Relaxed structures from a DFT study of SiMe2(NMe2)2 adsorbed on AlN(0001), with NH2 on three in four of the top Al atoms and NH3 on the rest

They can include metastable forms and reference structures, such as a clean host or a free molecule. Learned potentials proposed many of the starting structures, and made any amorphous part.

A slab (Al48C6H54N62Si), relaxed in r2SCAN+rVV10 with the first 57 atoms held:
171
Lattice="10.7517 0 0 -5.3759 9.3113 0 0 0 33" pbc="T T F"
H 1.787 0.009 5
H -0.886 1.552 5
H 1.786 3.095 5
H 7.163 3.113 5
H 4.49 4.656 5
H 1.787 6.216 5
H 7.163 6.199 5
H -0.885 7.759 5
H 1.787 9.303 5
N 7.169 0.002 6.022
N 4.48 1.552 6.023
N 9.854 1.552 6.022
N 1.793 3.106 6.022
N 7.169 3.103 6.022
N -0.896 4.656 6.023
N 4.478 4.656 6.022
N -3.583 6.209 6.023
N 1.793 6.206 6.022
N -0.897 7.76 6.023
N 4.48 7.759 6.023
N -3.583 9.31 6.023
Al 3.621 0.063 6.587
Al 0.896 1.552 6.617
Al 6.199 1.552 6.587
Al 3.62 3.041 6.587
Al -1.755 3.167 6.587
Al 0.823 4.656 6.587
Al 6.272 4.656 6.617
Al -1.755 6.144 6.587
Al 3.62 6.271 6.587
Al 0.896 7.76 6.617
Al 6.199 7.759 6.587
Al 3.621 9.248 6.587
N 3.584 0 8.482
N 8.96 0 8.482
N 0.896 1.552 8.482
N 6.272 1.552 8.482
N -1.792 3.104 8.482
N 3.584 3.104 8.482
N 0.896 4.656 8.482
N 6.272 4.656 8.482
N -1.792 6.207 8.482
N 3.584 6.207 8.482
N -4.48 7.759 8.482
N 0.896 7.759 8.482
Al 1.792 0 9.07
Al 7.168 0 9.07
Al -0.896 1.552 9.07
Al 4.48 1.552 9.07
Al 1.792 3.104 9.07
Al 7.168 3.104 9.07
Al -0.896 4.656 9.07
Al 4.48 4.656 9.07
Al -3.584 6.207 9.07
Al 1.792 6.207 9.07
Al -0.896 7.759 9.07
Al 4.48 7.759 9.07
N 1.79 0.007 10.946
N 1.786 3.102 10.949
N 4.484 4.651 10.949
N 1.793 6.213 10.95
N 7.163 6.202 10.947
N -0.89 7.757 10.945
N -0.893 1.549 10.953
N 4.481 1.554 10.958
N 7.169 3.109 10.953
N -0.895 4.654 10.958
N 4.478 7.759 10.957
N 1.788 9.31 10.952
Al 8.954 0.003 11.568
Al 0.895 1.554 11.584
Al 6.279 1.556 11.567
Al 3.575 3.108 11.564
Al 8.96 3.097 11.57
Al 0.902 4.66 11.563
Al 6.27 4.654 11.586
Al -1.797 6.211 11.555
Al 3.586 6.198 11.562
Al -4.473 7.761 11.553
Al 0.897 7.76 11.581
Al -1.793 9.304 11.551
N 3.562 3.102 13.447
N 0.903 4.674 13.445
N -1.802 6.212 13.431
N 3.598 6.191 13.444
N -4.47 7.764 13.428
N -1.792 9.298 13.426
N 0.896 1.555 13.464
N 6.275 1.565 13.452
N -1.782 3.096 13.456
N 6.269 4.654 13.466
N 0.897 7.761 13.459
N 3.573 9.306 13.454
Al 4.471 1.546 13.958
Al -0.895 4.665 13.971
Al 4.49 7.753 13.967
Al 1.799 0.002 14.06
Al 7.154 0.005 14.09
Al 9.859 1.537 14.092
Al 1.77 3.116 14.087
Al 7.178 3.114 14.093
Al 4.479 4.632 14.089
Al 1.811 6.223 14.072
Al 7.162 6.212 14.067
Al -0.897 7.752 14.065
N 1.859 0.08 15.922
N 7.001 0.064 15.936
N 9.887 1.374 15.939
N 4.403 1.501 15.888
N 1.579 3.13 15.93
N 7.305 3.214 15.938
N 4.558 4.461 15.931
N -0.901 4.745 15.905
N 7.067 6.218 15.932
N 1.923 6.379 15.91
N -0.851 7.663 15.93
N 4.564 7.718 15.898
H 0.985 0.511 16.228
H 5.197 0.946 16.227
H 3.505 1.047 16.157
H 4.468 2.475 16.213
H -0.097 4.2 16.243
H -1.781 4.338 16.24
H 7.13 5.244 16.232
H -0.844 5.745 16.184
H 5.4 7.167 16.181
H 3.691 7.292 16.231
H -0.04 8.204 16.232
H 4.65 8.683 16.235
H 7.166 0.937 16.415
H 9.046 1.085 16.416
H 1.804 2.268 16.411
H 7.98 2.638 16.419
H 5.192 5.079 16.423
H 1.061 6.589 16.399
H -2.9 6.662 16.394
H -1.628 8.116 16.397
H -3.52 8.49 16.387
H -0.377 2.078 16.478
H 6.458 3.294 16.487
H 1.922 3.884 16.508
H 3.742 4.353 16.516
H 2.418 5.684 16.45
H 1.985 8.6 16.477
H 3.007 1.59 18.289
H 2.848 6.889 18.294
H 4.995 2.71 18.378
H 0.804 5.678 18.422
H 1.267 1.595 18.597
H 4.36 6.18 18.87
H 5.668 4.2 19.018
N 2.67 4.93 19.044
C 2.254 1.436 19.06
H 0.765 4.046 19.105
C 3.288 6.252 19.069
C 1.223 5.032 19.201
C 5.104 3.304 19.287
H 2.303 0.384 19.367
H 5.707 2.729 19.994
H 3.151 6.767 20.034
Si 3.457 3.724 20.052
N 2.479 2.317 20.187
H 0.922 5.461 20.172
H 0.475 2.308 20.886
C 1.502 2.118 21.235
H 1.534 1.083 21.599
H 4.5 5.195 21.734
C 3.73 4.421 21.768
H 1.696 2.776 22.081
H 2.831 4.88 22.186
H 4.07 3.651 22.464

A slab (Al48C6H54N62Si), relaxed in r2SCAN+rVV10 with the first 57 atoms held:
171
Lattice="10.7517 0 0 -5.3759 9.3113 0 0 0 33" pbc="T T F"
H 1.787 0.009 5
H -0.886 1.552 5
H 1.786 3.095 5
H 7.163 3.113 5
H 4.49 4.656 5
H 1.787 6.216 5
H 7.163 6.199 5
H -0.885 7.759 5
H 1.787 9.303 5
N 7.169 0.002 6.022
N 4.48 1.552 6.023
N 9.854 1.552 6.022
N 1.793 3.106 6.022
N 7.169 3.103 6.022
N -0.896 4.656 6.023
N 4.478 4.656 6.022
N -3.583 6.209 6.023
N 1.793 6.206 6.022
N -0.897 7.76 6.023
N 4.48 7.759 6.023
N -3.583 9.31 6.023
Al 3.621 0.063 6.587
Al 0.896 1.552 6.617
Al 6.199 1.552 6.587
Al 3.62 3.041 6.587
Al -1.755 3.167 6.587
Al 0.823 4.656 6.587
Al 6.272 4.656 6.617
Al -1.755 6.144 6.587
Al 3.62 6.271 6.587
Al 0.896 7.76 6.617
Al 6.199 7.759 6.587
Al 3.621 9.248 6.587
N 3.584 0 8.482
N 8.96 0 8.482
N 0.896 1.552 8.482
N 6.272 1.552 8.482
N -1.792 3.104 8.482
N 3.584 3.104 8.482
N 0.896 4.656 8.482
N 6.272 4.656 8.482
N -1.792 6.207 8.482
N 3.584 6.207 8.482
N -4.48 7.759 8.482
N 0.896 7.759 8.482
Al 1.792 0 9.07
Al 7.168 0 9.07
Al -0.896 1.552 9.07
Al 4.48 1.552 9.07
Al 1.792 3.104 9.07
Al 7.168 3.104 9.07
Al -0.896 4.656 9.07
Al 4.48 4.656 9.07
Al -3.584 6.207 9.07
Al 1.792 6.207 9.07
Al -0.896 7.759 9.07
Al 4.48 7.759 9.07
N 1.79 0.007 10.946
N 1.787 3.102 10.949
N 4.485 4.651 10.949
N 7.163 6.202 10.947
N -0.889 7.756 10.946
N -0.892 1.549 10.953
N 4.481 1.553 10.959
N 7.169 3.108 10.952
N -0.895 4.654 10.958
N 1.794 6.213 10.95
N 4.479 7.758 10.957
N 1.787 9.309 10.951
Al 8.953 0.002 11.565
Al 0.896 1.554 11.584
Al 6.279 1.556 11.567
Al 3.575 3.107 11.564
Al 8.961 3.097 11.568
Al 0.903 4.66 11.564
Al 6.271 4.653 11.584
Al -1.797 6.211 11.556
Al 3.586 6.197 11.563
Al -4.473 7.761 11.553
Al 0.898 7.759 11.583
Al -1.793 9.303 11.553
N 3.564 3.1 13.447
N 0.903 4.674 13.447
N -1.803 6.211 13.432
N 3.599 6.189 13.445
N -4.47 7.766 13.428
N -1.792 9.298 13.429
N 3.571 9.305 13.449
N 0.897 1.555 13.464
N 6.276 1.563 13.452
N -1.782 3.096 13.454
N 6.271 4.653 13.464
N 0.898 7.758 13.462
Al 4.473 1.546 13.963
Al -0.895 4.665 13.973
Al 4.489 7.754 13.964
Al 1.8 0.003 14.065
Al 7.154 0.003 14.088
Al 9.858 1.535 14.083
Al 1.77 3.117 14.089
Al 7.18 3.112 14.092
Al 4.484 4.629 14.086
Al 1.814 6.22 14.077
Al 7.16 6.212 14.068
Al -0.897 7.75 14.066
N 1.847 0.084 15.931
N 7.003 0.054 15.934
N 9.883 1.372 15.926
N 4.414 1.486 15.89
N 1.581 3.119 15.929
N 7.299 3.215 15.938
N 4.549 4.445 15.928
N -0.91 4.745 15.908
N 7.049 6.221 15.93
N 1.92 6.373 15.92
N -0.856 7.657 15.93
N 4.548 7.72 15.896
H 0.961 0.503 16.22
H 5.206 0.923 16.221
H 3.521 1.038 16.172
H 4.486 2.448 16.243
H -1.796 4.34 16.234
H 7.097 5.249 16.237
H -0.852 5.745 16.188
H 5.383 7.17 16.181
H 3.667 7.294 16.217
H -0.046 8.197 16.238
H 4.63 8.685 16.233
H -0.114 4.198 16.255
H 7.171 0.923 16.419
H 9.042 1.098 16.411
H -0.374 2.083 16.449
H 1.817 2.251 16.393
H 7.96 2.633 16.431
H 3.696 4.295 16.449
H 5.115 5.103 16.449
H 1.049 6.581 16.392
H -2.922 6.66 16.404
H -1.634 8.103 16.402
H -3.529 8.494 16.394
H 6.441 3.306 16.468
H 1.869 3.868 16.544
H 2.388 5.662 16.465
H 1.983 8.585 16.473
H 2.973 1.668 18.343
H 3.774 6.356 18.28
H 0.759 1.82 18.395
H 1.419 6.629 18.538
H -0.577 2.964 18.605
H 4.413 2.552 18.834
H 4.581 4.921 18.918
C 0.079 2.248 19.13
N 2.476 4.888 19.055
H 0.412 5.291 19.105
C 3.746 5.607 19.078
C 3.472 2.129 19.197
C 1.361 5.807 19.258
H -0.559 1.437 19.505
H 3.718 1.332 19.904
Si 2.427 3.425 20.03
H 3.917 6.136 20.03
N 0.81 2.866 20.215
H 1.35 6.259 20.265
H -0.781 4.108 20.879
C -0.073 3.352 21.254
H -0.668 2.528 21.67
C 3.122 3.79 21.73
H 4.203 3.939 21.663
H 0.493 3.8 22.071
H 2.703 4.693 22.178
H 2.948 2.959 22.417

A slab (Al48C6H54N62Si), relaxed in r2SCAN+rVV10 with the first 57 atoms held:
171
Lattice="10.7517 0 0 -5.3759 9.3113 0 0 0 33" pbc="T T F"
H 1.787 0.009 5
H -0.886 1.552 5
H 1.786 3.095 5
H 7.163 3.113 5
H 4.49 4.656 5
H 1.787 6.216 5
H 7.163 6.199 5
H -0.885 7.759 5
H 1.787 9.303 5
N 7.169 0.002 6.022
N 4.48 1.552 6.023
N 9.854 1.552 6.022
N 1.793 3.106 6.022
N 7.169 3.103 6.022
N -0.896 4.656 6.023
N 4.478 4.656 6.022
N -3.583 6.209 6.023
N 1.793 6.206 6.022
N -0.897 7.76 6.023
N 4.48 7.759 6.023
N -3.583 9.31 6.023
Al 3.621 0.063 6.587
Al 0.896 1.552 6.617
Al 6.199 1.552 6.587
Al 3.62 3.041 6.587
Al -1.755 3.167 6.587
Al 0.823 4.656 6.587
Al 6.272 4.656 6.617
Al -1.755 6.144 6.587
Al 3.62 6.271 6.587
Al 0.896 7.76 6.617
Al 6.199 7.759 6.587
Al 3.621 9.248 6.587
N 3.584 0 8.482
N 8.96 0 8.482
N 0.896 1.552 8.482
N 6.272 1.552 8.482
N -1.792 3.104 8.482
N 3.584 3.104 8.482
N 0.896 4.656 8.482
N 6.272 4.656 8.482
N -1.792 6.207 8.482
N 3.584 6.207 8.482
N -4.48 7.759 8.482
N 0.896 7.759 8.482
Al 1.792 0 9.07
Al 7.168 0 9.07
Al -0.896 1.552 9.07
Al 4.48 1.552 9.07
Al 1.792 3.104 9.07
Al 7.168 3.104 9.07
Al -0.896 4.656 9.07
Al 4.48 4.656 9.07
Al -3.584 6.207 9.07
Al 1.792 6.207 9.07
Al -0.896 7.759 9.07
Al 4.48 7.759 9.07
N 1.792 0.008 10.946
N 7.162 6.203 10.945
N -0.889 7.756 10.946
N 7.163 -0.001 10.95
N -0.891 1.549 10.951
N 4.481 1.554 10.958
N 1.787 3.103 10.951
N 7.169 3.109 10.952
N -0.894 4.655 10.958
N 4.484 4.651 10.951
N 1.795 6.213 10.95
N 4.479 7.759 10.959
Al 8.953 0.004 11.564
Al 0.896 1.553 11.584
Al 6.278 1.557 11.567
Al 3.576 3.107 11.567
Al 8.96 3.096 11.565
Al 0.904 4.662 11.566
Al 6.271 4.655 11.585
Al -1.8 6.211 11.553
Al 3.586 6.197 11.565
Al -4.471 7.764 11.554
Al 0.899 7.759 11.581
Al -1.791 9.304 11.553
N -1.783 3.094 13.449
N -1.808 6.21 13.428
N 3.6 6.191 13.449
N -4.467 7.773 13.43
N -1.785 9.297 13.428
N 3.57 9.309 13.448
N 0.897 1.552 13.463
N 6.277 1.566 13.452
N 3.563 3.099 13.452
N 0.902 4.677 13.451
N 6.272 4.657 13.465
N 0.9 7.76 13.459
Al 4.476 1.545 13.968
Al -0.9 4.663 13.963
Al 4.489 7.758 13.957
Al 1.809 0.005 14.071
Al 7.154 0.005 14.087
Al 9.858 1.537 14.083
Al 1.767 3.112 14.087
Al 7.181 3.115 14.089
Al 4.487 4.631 14.088
Al 1.812 6.226 14.085
Al 7.158 6.219 14.073
Al -0.896 7.744 14.058
N 6.999 0.057 15.935
N 1.889 0.161 15.921
N 9.89 1.378 15.929
N 4.43 1.484 15.898
N 1.568 3.177 15.93
N 7.302 3.225 15.936
N 4.528 4.43 15.931
N -0.934 4.739 15.89
N 6.986 6.215 15.923
N 1.968 6.369 15.927
N -0.803 7.604 15.905
N 4.572 7.755 15.884
H -0.837 5.745 16.145
H 5.401 7.172 16.139
H 1.006 0.552 16.244
H 5.207 0.894 16.218
H 3.513 1.063 16.165
H -1.838 4.37 16.21
H 3.693 7.37 16.245
H -0.034 8.189 16.23
H 4.696 8.73 16.185
H 4.535 2.441 16.252
H -0.163 4.169 16.252
H 7.086 5.259 16.259
H 7.179 0.923 16.419
H 9.055 1.103 16.423
H 7.962 2.638 16.424
H 1.788 4.045 16.399
H 3.671 4.188 16.406
H 2.605 5.749 16.407
H -0.35 2.075 16.456
H 1.89 2.398 16.49
H 6.442 3.309 16.464
H 5.053 5.085 16.497
H 1.135 6.499 16.487
H -3.175 6.773 16.525
H -1.597 7.853 16.478
H 1.982 8.584 16.464
H -3.311 8.678 16.522
H -0.736 6.505 18.252
H 5.391 8.991 18.28
H 5.429 6.692 18.366
H -0.722 8.869 18.402
H 0.878 1.195 18.558
H -2.088 5.56 18.881
C 0.25 0.428 19.037
N -2.309 7.65 19.044
H 3.269 0.43 19.075
H 6.312 5.386 19.134
C -1.478 6.45 19.054
C -1.49 8.848 19.184
H 10.062 0.912 19.335
C 5.829 6.348 19.321
H 4.992 6.176 20.003
H -0.936 6.316 20.005
Si -3.737 7.58 20.063
H -0.966 8.903 20.154
N -4.474 9.13 20.176
H 1.899 1.573 20.835
C 1.22 0.787 21.203
H 0.309 1.285 21.557
H -2.958 5.979 21.769
C -3.258 7.03 21.788
H 1.694 0.308 22.059
H -2.416 7.596 22.193
H -4.093 7.12 22.486

A slab (Al48C6H54N62Si), relaxed in r2SCAN+rVV10 with the first 57 atoms held:
171
Lattice="10.7517 0 0 -5.3759 9.3113 0 0 0 33" pbc="T T F"
H 1.787 0.009 5
H -0.886 1.552 5
H 1.786 3.095 5
H 7.163 3.113 5
H 4.49 4.656 5
H 1.787 6.216 5
H 7.163 6.199 5
H -0.885 7.759 5
H 1.787 9.303 5
N 7.169 0.002 6.022
N 4.48 1.552 6.023
N 9.854 1.552 6.022
N 1.793 3.106 6.022
N 7.169 3.103 6.022
N -0.896 4.656 6.023
N 4.478 4.656 6.022
N -3.583 6.209 6.023
N 1.793 6.206 6.022
N -0.897 7.76 6.023
N 4.48 7.759 6.023
N -3.583 9.31 6.023
Al 3.621 0.063 6.587
Al 0.896 1.552 6.617
Al 6.199 1.552 6.587
Al 3.62 3.041 6.587
Al -1.755 3.167 6.587
Al 0.823 4.656 6.587
Al 6.272 4.656 6.617
Al -1.755 6.144 6.587
Al 3.62 6.271 6.587
Al 0.896 7.76 6.617
Al 6.199 7.759 6.587
Al 3.621 9.248 6.587
N 3.584 0 8.482
N 8.96 0 8.482
N 0.896 1.552 8.482
N 6.272 1.552 8.482
N -1.792 3.104 8.482
N 3.584 3.104 8.482
N 0.896 4.656 8.482
N 6.272 4.656 8.482
N -1.792 6.207 8.482
N 3.584 6.207 8.482
N -4.48 7.759 8.482
N 0.896 7.759 8.482
Al 1.792 0 9.07
Al 7.168 0 9.07
Al -0.896 1.552 9.07
Al 4.48 1.552 9.07
Al 1.792 3.104 9.07
Al 7.168 3.104 9.07
Al -0.896 4.656 9.07
Al 4.48 4.656 9.07
Al -3.584 6.207 9.07
Al 1.792 6.207 9.07
Al -0.896 7.759 9.07
Al 4.48 7.759 9.07
N 1.791 0.006 10.945
N 1.787 3.102 10.95
N 4.484 4.652 10.949
N 1.794 6.213 10.949
N 7.163 6.202 10.946
N -0.888 7.758 10.947
N -0.893 1.549 10.952
N 4.481 1.553 10.958
N 7.169 3.108 10.953
N -0.895 4.654 10.957
N 4.478 7.759 10.958
N 1.787 9.31 10.953
Al 8.953 0.004 11.567
Al 0.895 1.552 11.581
Al 6.278 1.556 11.57
Al 3.577 3.107 11.563
Al 8.96 3.097 11.568
Al 0.903 4.662 11.563
Al 6.271 4.653 11.584
Al -1.796 6.212 11.553
Al 3.584 6.197 11.564
Al -4.472 7.762 11.551
Al 0.899 7.759 11.586
Al -1.792 9.305 11.554
N 3.565 3.1 13.445
N 0.904 4.676 13.444
N -1.8 6.214 13.427
N 3.596 6.19 13.447
N -4.468 7.766 13.425
N -1.79 9.3 13.43
N 0.894 1.551 13.459
N 6.274 1.564 13.456
N -1.782 3.097 13.454
N 6.27 4.654 13.464
N 0.9 7.757 13.466
N 3.572 9.307 13.452
Al 4.472 1.547 13.971
Al -0.895 4.667 13.967
Al 4.49 7.755 13.958
Al 1.8 0.003 14.065
Al 7.155 0.004 14.094
Al 9.859 1.537 14.09
Al 1.769 3.112 14.072
Al 7.18 3.114 14.092
Al 4.481 4.63 14.087
Al 1.813 6.219 14.09
Al 7.163 6.213 14.06
Al -0.896 7.752 14.067
N 1.855 0.087 15.929
N 7.006 0.063 15.939
N 9.885 1.375 15.936
N 4.406 1.503 15.905
N 1.579 3.133 15.91
N 7.306 3.22 15.938
N 4.565 4.46 15.93
N -0.902 4.749 15.898
N 7.068 6.227 15.922
N 1.922 6.373 15.932
N -0.854 7.666 15.932
N 4.565 7.718 15.888
H 0.982 0.52 16.232
H 5.199 0.944 16.239
H 3.512 1.052 16.184
H 4.476 2.471 16.244
H -0.096 4.204 16.23
H -1.78 4.34 16.235
H 7.13 5.255 16.229
H -0.842 5.747 16.181
H 5.407 7.168 16.157
H 3.69 7.29 16.215
H -0.042 8.206 16.231
H 4.65 8.684 16.226
H 7.167 0.934 16.421
H 9.047 1.083 16.416
H 1.832 2.285 16.402
H 7.975 2.635 16.417
H 1.932 3.913 16.445
H 5.198 5.086 16.411
H 1.07 6.608 16.426
H -2.901 6.673 16.384
H -1.63 8.127 16.393
H -3.527 8.499 16.397
H -0.373 2.074 16.476
H 6.451 3.293 16.476
H 3.741 4.378 16.508
H 2.43 5.724 16.516
H 1.983 8.6 16.486
H 0.672 3.728 18.292
H 5.24 6.443 18.291
H 2.712 2.521 18.43
H 3.316 7.648 18.392
H 6.065 4.908 18.588
H 0.562 5.398 18.857
N 2.473 4.522 19.036
H 1.671 7.495 18.99
H 4.165 3.278 19.096
C 1.016 4.425 19.061
C 5.733 5.848 19.058
C 3.081 3.207 19.2
C 2.722 7.441 19.283
H 6.635 6.391 19.37
H 0.631 4.063 20.029
Si 3.148 5.794 20.046
H 2.91 8.242 20.003
H 2.858 2.744 20.176
N 4.852 5.617 20.183
H 5.816 3.855 20.872
C 5.494 4.847 21.227
H 6.389 5.366 21.593
H 1.355 6 21.727
C 2.404 5.694 21.761
H 4.824 4.699 22.073
H 2.43 4.684 22.177
H 2.916 6.36 22.458
